Relaxed crystal structures

Zn2InAsTe2 (P3m1), relaxed in r2SCAN+rVV10:
{"group": "P3m1", "cell": {"a": 4.302, "c": 10.543}, "sites": [["In", "1a", 0, 0, 0], ["Te", "1a", 0, 0, 0.272], ["Zn", "1b", "1/3", "2/3", 0.3573], ["Te", "1b", "1/3", "2/3", 0.6048], ["Zn", "1c", "2/3", "1/3", 0.6916], ["As", "1c", "2/3", "1/3", 0.9225]]}

Tl2ZnTe2 (Ibam), relaxed in r2SCAN+rVV10:
{"group": "Ibam", "cell": {"a": 7.081, "b": 13.783, "c": 6.746}, "sites": [["Zn", "4a", 0, 0, 0.25], ["Te", "8j", 0.2019, 0.11, 0], ["Tl", "8j", 0.177, 0.359, 0]]}

HgZn3Ga4As4Te4 (Pm), relaxed in r2SCAN+rVV10:
{"group": "Pm", "cell": {"a": 8.446, "b": 8.262, "c": 5.919, "beta": 90.29}, "sites": [["Ga", "1a", 0.1044, 0, 0.0059], ["Ga", "1b", 0.104, 0.5, 0], ["Ga", "2c", 0.8959, 0.2557, 0.4991], ["As", "1a", 0.8985, 0, 0.7155], ["As", "1b", 0.8797, 0.5, 0.7391], ["As", "2c", 0.1163, 0.2526, 0.2318], ["Hg", "1a", 0.6528, 0, 0.9572], ["Zn", "1b", 0.6452, 0.5, 0.9785], ["Zn", "2c", 0.3482, 0.2539, 0.4751], ["Te", "1a", 0.3572, 0, 0.7396], ["Te", "1b", 0.3686, 0.5, 0.7548], ["Te", "2c", 0.6255, 0.2576, 0.2645]]}

AgZn2GaTe4 (I-42m), relaxed in r2SCAN+rVV10:
{"group": "I-42m", "cell": {"a": 6.201, "c": 12.105}, "sites": [["Ag", "2a", 0, 0, 0], ["Ga", "2b", 0, 0, 0.5], ["Zn", "4d", 0, 0.5, 0.25], ["Te", "8i", 0.2589, 0.2589, 0.1283]]}

Zn2Ga2SbAsTe2 (Pm), relaxed in r2SCAN+rVV10:
{"group": "Pm", "cell": {"a": 8.494, "b": 4.209, "c": 5.981, "beta": 89.98}, "sites": [["Ga", "1a", 0.107, 0, 0.99], ["Ga", "1b", 0.8893, 0.5, 0.5207], ["As", "1a", 0.8771, 0, 0.7439], ["Sb", "1b", 0.1286, 0.5, 0.2453], ["Zn", "1a", 0.6503, 0, 0.9923], ["Zn", "1b", 0.376, 0.5, 0.496], ["Te", "1a", 0.3808, 0, 0.7597], ["Te", "1b", 0.6362, 0.5, 0.2577]]}

Zn2InGaAs2Te2 (Pm), relaxed in r2SCAN+rVV10:
{"group": "Pm", "cell": {"a": 8.472, "b": 4.201, "c": 5.983, "beta": 89.73}, "sites": [["In", "1a", 0.108, 0, 0], ["Ga", "1b", 0.8949, 0.5, 0.4977], ["As", "1a", 0.8737, 0, 0.7177], ["As", "1b", 0.1278, 0.5, 0.2564], ["Zn", "1a", 0.6497, 0, 0.9681], ["Zn", "1b", 0.3697, 0.5, 0.4708], ["Te", "1a", 0.3866, 0, 0.7343], ["Te", "1b", 0.6375, 0.5, 0.2342]]}
